Relaxed structures from a DFT study of O on Si's site in Si (Fd-3m)

They can include metastable forms and reference structures, such as a clean host or a free molecule. Learned potentials proposed many of the starting structures, and made any amorphous part.

A periodic cell (OSi255, charge -1, net moment 1 μB), relaxed in DD-r2SCAN (8.5% exact exchange):
256
Lattice="-10.8755 10.8755 10.8755 10.8755 -10.8755 10.8755 10.8755 10.8755 -10.8755" pbc="T T T"
Si 10.87 10.877 -10.867
Si 12.231 9.513 -6.804
Si 9.504 12.244 -6.803
Si 8.141 8.149 -5.451
Si 13.596 8.151 -5.451
Si 10.868 10.879 -5.451
Si 4.072 4.074 -4.057
Si 6.79 6.789 -4.082
Si 12.23 6.783 -4.104
Si 4.077 9.512 -4.076
Si 9.5 9.513 -4.104
Si 6.791 12.239 -4.086
Si 4.078 14.97 -4.078
Si 10.856 8.138 -2.765
Si 5.438 2.72 -2.702
Si 10.872 2.722 -2.715
Si 16.319 2.723 -2.721
Si 2.719 5.44 -2.703
Si 8.152 5.435 -2.719
Si 13.591 5.435 -2.733
Si 5.44 8.155 -2.715
Si 2.718 10.875 -2.718
Si 8.152 10.873 -2.733
Si 5.441 13.602 -2.721
Si 2.716 16.311 -2.703
Si 14.954 1.363 -1.362
Si 12.232 4.088 -1.358
Si 9.515 6.797 -1.367
Si 14.949 6.797 -1.378
Si 6.806 9.515 -1.358
Si 12.208 9.49 -1.421
Si 4.081 12.237 -1.362
Si 9.515 12.231 -1.378
Si 4.076 1.358 -1.346
Si 9.521 1.359 -1.349
Si 20.383 1.366 -1.345
Si 1.352 4.086 -1.345
Si 6.797 4.08 -1.35
Si 4.077 6.803 -1.349
Si 1.358 14.948 -1.349
Si 5.441 -0.002 0.008
Si 10.882 -0.001 0.006
Si 16.304 0.001 0.006
Si 2.716 2.723 0.008
Si 8.162 2.724 0.008
Si 13.596 2.727 -0.002
Si 5.441 5.444 0.008
Si 10.878 5.455 0.007
Si 13.562 8.148 -0.049
Si 2.717 8.164 0.006
Si 8.172 8.16 0.007
Si 10.865 10.844 -0.049
Si 5.445 10.879 -0.002
Si 2.719 13.587 0.006
Si -0.006 16.307 0.008
Si 2.719 19.028 0.009
Si 20.384 -1.36 1.363
Si 1.346 1.371 1.365
Si 6.802 1.36 1.363
Si 12.241 1.364 1.36
Si 17.661 1.367 1.364
Si 4.078 4.084 1.363
Si 9.521 4.089 1.362
Si 14.944 4.096 1.363
Si 1.351 6.808 1.364
Si 6.806 6.803 1.362
Si 12.225 6.829 1.37
Si 4.081 9.523 1.36
Si 9.546 9.507 1.37
Si 1.354 12.227 1.36
Si 6.813 12.226 1.363
Si 4.085 14.943 1.364
Si 1.357 17.667 1.363
Si 2.718 0 2.716
Si 8.165 -0.002 2.718
Si 13.593 0 2.722
Si 19.021 0.002 2.718
Si -0.027 2.745 2.715
Si 5.445 2.727 2.719
Si 10.885 2.729 2.717
Si 16.302 2.732 2.721
Si 2.716 5.447 2.718
Si 8.179 5.462 2.726
Si 13.59 5.465 2.721
Si -0.014 8.166 2.721
Si 5.446 8.168 2.717
Si 2.718 10.875 2.722
Si 8.182 10.872 2.721
Si -0.011 13.583 2.717
Si 5.449 13.585 2.721
Si 2.72 16.304 2.718
Si -0.009 19.024 2.719
Si 10.959 8.241 2.776
Si 6.807 -1.369 4.073
Si 12.238 -1.365 4.081
Si 17.659 -1.363 4.071
Si 4.08 1.363 4.072
Si 9.527 1.363 4.071
Si 14.948 1.365 4.081
Si 1.349 4.089 4.073
Si 6.81 4.093 4.071
Si 12.238 4.094 4.08
Si -1.386 6.816 4.078
Si 4.08 6.81 4.071
Si 9.555 6.837 4.07
Si 1.352 9.521 4.081
Si 6.812 9.52 4.08
Si -1.377 12.231 4.08
Si 4.083 12.23 4.081
Si 1.355 14.941 4.071
Si -1.375 17.658 4.072
Si 4.087 17.662 4.073
Si 8.167 -2.733 5.429
Si 13.594 -2.729 5.441
Si 5.443 -0.003 5.425
Si 10.88 0 5.435
Si 16.306 0 5.436
Si -2.732 2.733 5.429
Si 2.714 2.725 5.425
Si 8.17 2.726 5.425
Si 13.592 2.729 5.441
Si -0.015 5.449 5.429
Si 5.444 5.452 5.425
Si 10.881 5.455 5.443
Si -2.754 8.175 5.427
Si 2.718 8.162 5.435
Si 8.173 8.164 5.443
Si -0.011 10.876 5.441
Si 5.446 10.875 5.441
Si -2.738 13.587 5.443
Si 2.718 13.589 5.436
Si -0.009 16.299 5.425
Si 9.522 -6.804 6.802
Si 6.8 -4.082 6.791
Si 12.233 -4.094 6.797
Si 4.078 -1.36 6.782
Si 9.519 -1.364 6.79
Si 1.357 1.36 6.782
Si 6.81 1.363 6.771
Si 12.234 1.363 6.799
Si -1.365 4.082 6.791
Si 4.08 4.093 6.771
Si 9.521 4.086 6.794
Si -4.087 6.804 6.802
Si 1.354 6.802 6.79
Si 6.804 6.804 6.794
Si 12.238 6.802 6.818
Si -6.794 9.511 6.82
Si -1.377 9.515 6.797
Si 4.081 9.516 6.799
Si 9.519 9.521 6.818
Si -4.084 12.23 6.818
Si 1.355 12.235 6.799
Si 6.812 12.235 6.797
Si -1.369 14.947 6.794
Si 4.082 14.949 6.79
Si 5.436 -2.719 8.142
Si 2.718 0 8.138
Si 8.159 0.003 8.142
Si -0.001 2.719 8.142
Si 5.455 2.737 8.11
Si 2.72 5.441 8.142
Si 10.874 -8.156 8.175
Si 8.157 -5.439 8.155
Si 10.87 -2.726 8.155
Si 10.871 2.721 8.16
Si -2.721 5.439 8.155
Si 8.158 5.441 8.157
Si -5.439 8.156 8.175
Si -0.009 8.153 8.155
Si 5.438 8.153 8.16
Si 10.873 8.155 8.174
Si -8.158 10.876 8.17
Si -2.717 10.877 8.173
Si 2.718 10.875 8.157
Si 8.153 10.874 8.172
Si 6.79 -6.782 9.524
Si 9.5 -4.072 9.524
Si 6.796 -1.356 9.497
Si 12.23 -1.361 9.514
Si 4.103 1.386 9.455
Si 9.505 1.361 9.518
Si -4.065 4.072 9.524
Si 1.362 4.079 9.497
Si 6.796 4.078 9.508
Si -6.792 6.79 9.531
Si -1.355 6.782 9.524
Si 4.079 6.788 9.518
Si 9.514 6.796 9.526
Si -9.516 9.517 9.529
Si -4.072 9.509 9.531
Si 1.356 9.512 9.514
Si 6.79 9.516 9.526
Si 5.445 0.031 10.826
Si 2.749 2.728 10.826
Si 8.144 -8.145 10.883
Si 5.424 -5.413 10.88
Si 10.863 -5.427 10.883
Si 8.131 -2.707 10.88
Si 10.866 -0.003 10.873
Si -2.696 2.707 10.88
Si 8.139 2.715 10.882
Si -5.428 5.427 10.883
Si 0.011 5.413 10.88
Si 5.433 5.421 10.882
Si -2.709 8.145 10.883
Si 2.715 8.148 10.873
Si 8.149 8.152 10.883
Si 3.869 -1.151 12.094
Si 1.567 1.151 12.094
Si 9.471 -6.754 12.242
Si 9.497 -1.351 12.238
Si 6.765 1.368 12.245
Si 4.086 4.047 12.245
Si 9.505 4.072 12.237
Si -4.036 6.754 12.243
Si 1.367 6.78 12.238
Si 6.79 6.787 12.237
Si -6.787 9.504 12.241
Si -1.35 9.508 12.239
Si 4.07 9.512 12.235
Si 6.683 -3.965 12.252
Si -1.248 3.966 12.252
O 2.718 0.001 12.467
Si 8.086 -5.369 13.586
Si 5.252 -2.534 13.577
Si 8.128 0.003 13.596
Si 0.183 2.534 13.576
Si -2.651 5.369 13.586
Si 2.721 5.411 13.596
Si 8.131 5.414 13.601
Si -5.413 8.131 13.59
Si 0.009 8.144 13.596
Si 5.426 8.147 13.593
Si 5.353 2.635 13.65
Si 6.756 4.038 14.946
Si 6.778 -6.772 14.953
Si 4.044 -4.023 14.96
Si 6.74 -1.327 14.96
Si 1.487 -1.231 14.971
Si 3.951 1.233 14.972
Si -1.305 1.326 14.96
Si 1.391 4.023 14.96
Si -4.054 4.06 14.953
Si -1.342 6.772 14.953
Si 4.073 6.781 14.956
Si 5.418 -5.403 16.302
Si 2.687 -2.689 16.34
Si 0.029 -0.031 16.339
Si 5.407 0.03 16.34
Si -2.686 2.7 16.302
Si 2.748 2.689 16.34
Si -5.425 5.426 16.304
Si 0.017 5.403 16.302
Si 5.429 5.42 16.318
Si 1.353 1.364 17.695

A periodic cell (OSi255, charge +1, net moment 1 μB), relaxed in r2SCAN:
256
Lattice="-10.8885 10.8885 10.8885 10.8885 -10.8885 10.8885 10.8885 10.8885 -10.8885" pbc="T T T"
Si 10.883 10.885 -10.875
Si 9.519 9.519 -9.521
Si 12.237 9.515 -6.812
Si 9.521 12.248 -6.809
Si 13.605 8.16 -5.454
Si 10.882 10.883 -5.454
Si 8.153 8.152 -5.45
Si 8.162 13.609 -5.448
Si 6.798 6.789 -4.088
Si 12.241 6.797 -4.098
Si 4.084 9.524 -4.078
Si 9.519 9.519 -4.098
Si 6.797 12.252 -4.089
Si 4.08 14.974 -4.078
Si 5.44 2.718 -2.711
Si 10.88 2.724 -2.721
Si 16.331 2.72 -2.72
Si 2.72 5.436 -2.716
Si 8.163 5.441 -2.721
Si 13.6 5.434 -2.737
Si 5.447 8.158 -2.721
Si 10.878 8.156 -2.74
Si 2.721 10.888 -2.72
Si 8.156 10.878 -2.738
Si 5.442 13.609 -2.72
Si 2.723 16.34 -2.716
Si 9.523 1.364 -1.358
Si 14.97 1.36 -1.359
Si 6.805 4.083 -1.356
Si 12.245 4.089 -1.358
Si 17.691 4.081 -1.36
Si 4.086 6.801 -1.358
Si 9.528 6.806 -1.361
Si 1.361 9.528 -1.359
Si 6.811 9.523 -1.358
Si 12.248 9.526 -1.402
Si 4.082 12.248 -1.359
Si 1.357 14.975 -1.358
Si 6.803 14.969 -1.36
Si 4.083 1.361 -1.345
Si 20.405 1.36 -1.339
Si 1.36 4.093 -1.339
Si 4.082 17.683 -1.338
Si 1.36 20.414 -1.345
Si 5.448 0.003 0.014
Si 10.888 0.001 0
Si 16.332 -0.002 0
Si 2.725 2.726 0.014
Si 8.171 2.731 0.007
Si 13.608 2.723 -0.001
Si 19.044 2.724 0.014
Si 5.453 5.449 0.007
Si 16.325 5.443 0
Si -0.003 5.454 0.014
Si 10.893 5.461 0.008
Si 13.585 8.145 -0.042
Si 2.723 8.166 0
Si 8.183 8.171 0.008
Si 5.445 10.886 -0.001
Si 10.867 10.863 -0.042
Si 2.72 13.61 0
Si 8.165 13.603 0
Si 5.446 16.321 0.014
Si 2.718 19.05 0.014
Si 4.084 -1.363 1.367
Si 9.535 -1.361 1.369
Si 1.359 1.362 1.367
Si 6.812 1.368 1.368
Si 12.249 1.363 1.361
Si 17.685 1.359 1.369
Si 4.091 4.09 1.367
Si 9.536 4.098 1.365
Si 14.966 4.083 1.363
Si 1.361 6.813 1.369
Si 6.82 6.814 1.365
Si 12.258 6.826 1.376
Si -1.363 9.531 1.363
Si 4.085 9.527 1.361
Si 9.548 9.536 1.376
Si 1.358 12.249 1.361
Si 6.806 12.244 1.363
Si 4.081 14.963 1.369
Si 1.352 17.685 1.368
Si 5.447 -2.726 2.726
Si 10.894 -2.724 2.727
Si 2.721 -0.001 2.726
Si 8.173 0.004 2.724
Si 13.61 -0.001 2.721
Si 19.047 -0.005 2.724
Si -0.004 2.725 2.726
Si 5.468 2.746 2.726
Si 10.893 2.729 2.722
Si 16.325 2.723 2.727
Si -2.726 5.447 2.73
Si 13.614 5.45 2.726
Si 2.726 5.451 2.724
Si 8.229 5.507 2.729
Si -0.002 8.172 2.727
Si 5.451 8.171 2.722
Si 11.055 8.333 2.74
Si 2.721 10.888 2.721
Si 8.172 10.892 2.726
Si -0.008 13.604 2.722
Si 5.445 13.603 2.727
Si 2.717 16.325 2.724
Si -0.025 19.029 2.727
Si 9.532 -4.085 4.085
Si 6.81 -1.361 4.08
Si 12.255 -1.363 4.087
Si 17.686 -1.367 4.083
Si 4.094 1.372 4.076
Si 9.534 1.366 4.083
Si 14.965 1.362 4.087
Si 1.361 4.088 4.08
Si 6.845 4.123 4.078
Si 12.251 4.09 4.087
Si 17.688 4.084 4.085
Si -1.363 6.81 4.085
Si 4.088 6.812 4.083
Si 14.966 6.804 4.099
Si 9.628 6.906 4.074
Si -4.083 9.531 4.099
Si 1.359 9.533 4.087
Si 6.812 9.529 4.087
Si -1.369 12.247 4.087
Si 4.084 12.243 4.087
Si 9.526 12.244 4.099
Si 1.355 14.964 4.083
Si 6.806 14.965 4.085
Si -1.402 17.653 4.078
Si 4.082 17.688 4.08
Si 8.169 -2.722 5.441
Si 13.612 -2.726 5.449
Si 5.45 0.005 5.435
Si 10.893 0.003 5.443
Si 16.326 -0.004 5.443
Si 2.727 2.727 5.435
Si 8.178 2.736 5.438
Si 13.608 2.725 5.449
Si 0 5.447 5.441
Si 5.458 5.456 5.438
Si 10.901 5.467 5.442
Si 2.725 8.171 5.443
Si 8.189 8.179 5.442
Si -0.004 10.89 5.449
Si 5.447 10.886 5.449
Si -2.746 13.597 5.442
Si 2.718 13.604 5.443
Si -0.015 16.32 5.438
Si 5.442 16.329 5.441
Si 10.884 -5.445 5.454
Si -5.441 5.444 5.454
Si -2.723 8.162 5.454
Si -5.465 10.858 5.473
Si 9.525 -6.804 6.818
Si 6.809 -4.088 6.795
Si 12.252 -4.087 6.811
Si 4.084 -1.363 6.784
Si 9.534 -1.364 6.799
Si 1.359 1.362 6.784
Si 6.813 1.368 6.791
Si 12.247 1.363 6.811
Si -1.366 4.087 6.795
Si 4.09 4.091 6.791
Si 9.534 4.098 6.801
Si -4.082 6.803 6.818
Si 1.358 6.812 6.799
Si 6.82 6.812 6.8
Si 12.253 6.82 6.81
Si -1.365 9.53 6.811
Si 4.085 9.525 6.811
Si 9.542 9.531 6.809
Si -4.099 12.245 6.809
Si 6.807 12.246 6.811
Si 1.358 12.251 6.811
Si -6.81 14.956 6.809
Si -1.377 14.964 6.801
Si 4.085 14.964 6.799
Si -6.784 9.505 6.866
Si 5.443 -2.722 8.146
Si 2.721 0 8.138
Si 0 2.721 8.146
Si 5.453 2.731 8.148
Si 10.87 -8.149 8.211
Si 8.161 -5.44 8.172
Si 10.89 -2.722 8.168
Si 8.175 0.009 8.151
Si 10.885 2.729 8.168
Si -2.718 5.439 8.172
Si 8.168 5.446 8.168
Si 2.731 5.454 8.151
Si -5.427 8.148 8.211
Si 0 8.168 8.168
Si 5.451 8.163 8.168
Si 10.891 8.169 8.177
Si -8.167 10.888 8.189
Si -2.73 10.886 8.172
Si 2.721 10.888 8.168
Si 8.173 10.89 8.172
Si 4.096 -4.098 9.496
Si 9.528 -4.082 9.529
Si 6.819 -1.375 9.496
Si -1.376 1.374 9.496
Si 4.084 1.362 9.487
Si 9.52 1.364 9.531
Si 1.347 4.097 9.496
Si 6.804 4.082 9.527
Si -1.36 6.806 9.529
Si 4.086 6.798 9.531
Si 9.526 6.804 9.532
Si -4.074 9.527 9.55
Si 1.361 9.527 9.529
Si 6.808 9.524 9.53
Si 5.464 0.025 10.847
Si 2.746 2.743 10.846
Si 8.166 -2.715 10.888
Si 10.886 0.002 10.887
Si 8.149 2.716 10.897
Si 0.007 5.444 10.888
Si 5.438 5.427 10.897
Si 10.879 5.439 10.895
Si -2.712 8.164 10.902
Si 2.724 8.164 10.887
Si 8.161 8.157 10.895
Si 4.228 -1.507 12.066
Si 1.215 1.506 12.066
Si 6.804 -4.084 12.237
Si -1.362 4.083 12.237
Si 4.083 9.525 12.25
Si 9.522 -6.801 12.252
Si 6.784 1.351 12.264
Si 4.073 4.061 12.264
Si 9.512 4.073 12.254
Si -4.079 6.8 12.252
Si 1.365 6.804 12.252
Si 6.795 6.79 12.254
Si 5.445 -2.725 13.639
Si 8.159 -0.005 13.615
Si 5.276 2.554 13.628
Si -0.002 2.723 13.639
Si -2.719 5.44 13.619
Si 2.717 5.437 13.615
Si 8.103 5.381 13.618
Si 5.438 8.158 13.611
O 2.722 -0.001 14.458
Si 1.588 -1.135 15.038
Si 3.855 1.133 15.038
Si 6.703 3.981 14.962
Si 1.365 4.083 14.987
Si 4.08 6.797 14.975
Si -2.722 2.725 16.343
Si 5.43 5.42 16.33
Si 2.752 -2.703 16.361
Si 0.019 0.03 16.361
Si 2.691 2.702 16.361
Si 1.338 1.383 17.754

A periodic cell (OSi255, charge -1, net moment 1 μB), relaxed in r2SCAN:
256
Lattice="-10.8885 10.8885 10.8885 10.8885 -10.8885 10.8885 10.8885 10.8885 -10.8885" pbc="T T T"
Si 10.883 10.89 -10.88
Si 12.245 9.525 -6.812
Si 9.515 12.259 -6.811
Si 8.151 8.159 -5.457
Si 13.612 8.16 -5.457
Si 10.881 10.892 -5.457
Si 4.077 4.079 -4.063
Si 6.798 6.797 -4.087
Si 12.245 6.791 -4.109
Si 4.082 9.524 -4.081
Si 9.512 9.524 -4.109
Si 6.8 12.254 -4.09
Si 4.083 14.988 -4.083
Si 10.869 8.148 -2.768
Si 5.444 2.723 -2.706
Si 10.885 2.725 -2.718
Si 16.339 2.726 -2.724
Si 2.722 5.447 -2.706
Si 8.162 5.441 -2.722
Si 13.607 5.442 -2.736
Si 5.446 8.164 -2.718
Si 2.721 10.888 -2.722
Si 8.162 10.886 -2.736
Si 5.447 13.618 -2.724
Si 2.719 16.33 -2.706
Si 9.532 1.361 -1.351
Si 14.972 1.365 -1.363
Si 6.805 4.084 -1.352
Si 12.247 4.092 -1.36
Si 4.082 6.812 -1.351
Si 9.526 6.805 -1.369
Si 14.967 6.805 -1.379
Si 6.813 9.526 -1.359
Si 12.222 9.501 -1.422
Si 9.526 12.246 -1.379
Si 4.086 12.251 -1.363
Si 1.36 14.965 -1.351
Si 4.081 1.36 -1.348
Si 20.407 1.368 -1.347
Si 1.353 4.091 -1.347
Si 5.447 -0.002 0.008
Si 10.895 -0.001 0.006
Si 16.324 0.001 0.006
Si 2.719 2.726 0.008
Si 8.171 2.727 0.008
Si 13.612 2.73 -0.002
Si 5.447 5.451 0.007
Si 10.891 5.461 0.007
Si 2.72 8.174 0.006
Si 8.182 8.17 0.007
Si 13.578 8.158 -0.048
Si 5.451 10.892 -0.002
Si 10.879 10.857 -0.048
Si 2.722 13.603 0.006
Si -0.006 16.326 0.007
Si 2.723 19.05 0.008
Si 20.409 -1.362 1.365
Si 1.348 1.373 1.367
Si 6.81 1.362 1.365
Si 12.256 1.365 1.362
Si 17.682 1.369 1.365
Si 4.083 4.089 1.365
Si 9.532 4.093 1.363
Si 14.962 4.101 1.364
Si 1.352 6.816 1.365
Si 6.814 6.811 1.363
Si 12.239 6.836 1.371
Si 4.086 9.535 1.362
Si 9.557 9.518 1.371
Si 1.356 12.242 1.362
Si 6.821 12.241 1.364
Si 4.089 14.961 1.365
Si 1.359 17.688 1.365
Si 2.721 0 2.719
Si 8.175 -0.002 2.721
Si 13.609 0 2.726
Si 19.044 0.002 2.721
Si -0.027 2.748 2.718
Si 5.451 2.73 2.723
Si 10.898 2.732 2.72
Si 16.322 2.735 2.724
Si 2.719 5.454 2.721
Si 8.188 5.467 2.729
Si 13.606 5.471 2.724
Si -0.014 8.176 2.724
Si 5.453 8.177 2.72
Si 2.721 10.888 2.726
Si 8.192 10.886 2.724
Si -0.011 13.6 2.72
Si 5.456 13.601 2.724
Si 2.723 16.323 2.721
Si -0.009 19.047 2.723
Si 10.969 8.248 2.777
Si 6.815 -1.37 4.078
Si 12.253 -1.367 4.086
Si 17.68 -1.364 4.076
Si 4.085 1.364 4.077
Si 9.539 1.364 4.076
Si 14.966 1.367 4.086
Si 1.35 4.094 4.078
Si 6.818 4.097 4.076
Si 12.253 4.099 4.085
Si -1.387 6.824 4.083
Si 4.085 6.818 4.076
Si 9.565 6.844 4.075
Si 1.354 9.532 4.086
Si 6.82 9.532 4.085
Si -1.378 12.245 4.085
Si 4.088 12.245 4.086
Si 1.357 14.959 4.076
Si -1.376 17.68 4.077
Si 4.091 17.683 4.078
Si 8.176 -2.736 5.435
Si 13.61 -2.732 5.448
Si 5.449 -0.003 5.431
Si 10.893 0 5.442
Si 16.326 0 5.442
Si -2.735 2.736 5.435
Si 2.718 2.728 5.431
Si 8.18 2.73 5.431
Si 13.609 2.732 5.448
Si -0.015 5.456 5.435
Si 5.451 5.459 5.431
Si 10.894 5.462 5.449
Si -2.757 8.185 5.433
Si 2.721 8.172 5.442
Si 8.183 8.174 5.449
Si -0.011 10.889 5.448
Si 5.453 10.888 5.448
Si -2.741 13.603 5.449
Si 2.721 13.605 5.442
Si -0.009 16.318 5.431
Si 13.579 8.196 5.47
Si 6.808 -4.087 6.799
Si 12.248 -4.099 6.805
Si 4.083 -1.362 6.79
Si 9.531 -1.366 6.798
Si 1.359 1.362 6.79
Si 6.818 1.364 6.78
Si 12.248 1.365 6.807
Si -1.366 4.087 6.799
Si 4.085 4.098 6.78
Si 9.533 4.091 6.802
Si -4.091 6.812 6.81
Si 1.355 6.81 6.798
Si 6.812 6.812 6.802
Si 12.253 6.809 6.826
Si -6.802 9.523 6.827
Si -1.378 9.527 6.805
Si 4.086 9.528 6.807
Si 9.53 9.533 6.826
Si -4.088 12.244 6.826
Si 1.356 12.249 6.807
Si 6.82 12.25 6.805
Si -1.37 14.965 6.802
Si 4.086 14.967 6.798
Si 2.721 0 8.147
Si 5.461 2.74 8.12
Si 10.887 -8.166 8.184
Si 8.166 -5.446 8.165
Si 5.443 -2.722 8.153
Si 10.883 -2.729 8.165
Si 8.168 0.003 8.152
Si -0.001 2.722 8.153
Si 10.884 2.724 8.17
Si -2.725 5.446 8.165
Si 2.723 5.447 8.152
Si 8.168 5.447 8.166
Si -5.445 8.166 8.184
Si -0.009 8.162 8.165
Si 5.445 8.163 8.17
Si 10.886 8.165 8.183
Si -8.168 10.888 8.179
Si -2.72 10.89 8.182
Si 2.721 10.888 8.167
Si 8.162 10.887 8.182
Si 6.798 -6.79 9.535
Si 9.511 -4.077 9.535
Si 6.804 -1.357 9.509
Si 12.244 -1.363 9.525
Si 4.108 1.387 9.466
Si 9.517 1.363 9.529
Si -4.07 4.077 9.535
Si 1.364 4.083 9.509
Si 6.804 4.083 9.52
Si -6.8 6.798 9.542
Si -1.356 6.79 9.535
Si 4.083 6.796 9.529
Si 9.525 6.804 9.537
Si -9.528 9.529 9.54
Si -4.077 9.521 9.542
Si 1.358 9.523 9.525
Si 6.798 9.528 9.538
Si 5.451 0.031 10.84
Si 2.752 2.73 10.84
Si 8.154 -8.155 10.896
Si 5.431 -5.42 10.893
Si 10.876 -5.433 10.896
Si 8.141 -2.71 10.893
Si 10.879 -0.003 10.886
Si -2.699 2.71 10.893
Si 8.149 2.719 10.895
Si -5.434 5.433 10.896
Si 0.011 5.42 10.893
Si 5.44 5.428 10.895
Si -2.712 8.155 10.896
Si 2.718 8.158 10.886
Si 8.159 8.162 10.896
Si 3.874 -1.153 12.11
Si 1.568 1.153 12.11
Si 4.074 9.523 12.25
Si 9.483 -6.762 12.257
Si 6.692 -3.971 12.267
Si 9.509 -1.352 12.253
Si 6.773 1.37 12.259
Si -1.25 3.971 12.267
Si 4.091 4.052 12.259
Si 9.516 4.078 12.252
Si -4.041 6.762 12.257
Si 1.368 6.788 12.253
Si 6.798 6.795 12.252
Si -6.795 9.516 12.255
Si -1.352 9.52 12.254
O 2.722 0.001 12.491
Si 8.097 -5.376 13.603
Si 5.259 -2.538 13.592
Si 8.138 0.003 13.612
Si 0.183 2.538 13.592
Si -2.655 5.376 13.603
Si 2.724 5.417 13.612
Si 8.142 5.421 13.617
Si -5.42 8.141 13.606
Si 0.008 8.154 13.612
Si 5.432 8.157 13.609
Si 5.362 2.641 13.665
Si 6.786 -6.78 14.971
Si 4.05 -4.028 14.978
Si 6.749 -1.329 14.978
Si 1.482 -1.239 14.99
Si 3.961 1.24 14.991
Si -1.307 1.329 14.978
Si 1.392 4.028 14.977
Si 6.765 4.044 14.963
Si -4.059 4.065 14.971
Si -1.344 6.78 14.971
Si 4.077 6.79 14.973
Si 5.425 -5.41 16.322
Si -2.689 2.704 16.322
Si -5.431 5.433 16.324
Si 0.017 5.41 16.322
Si 5.436 5.427 16.337
Si 0.028 -0.03 16.358
Si 5.414 0.03 16.359
Si 2.75 2.693 16.359
Si 1.355 1.366 17.715
Si -1.355 4.076 17.698
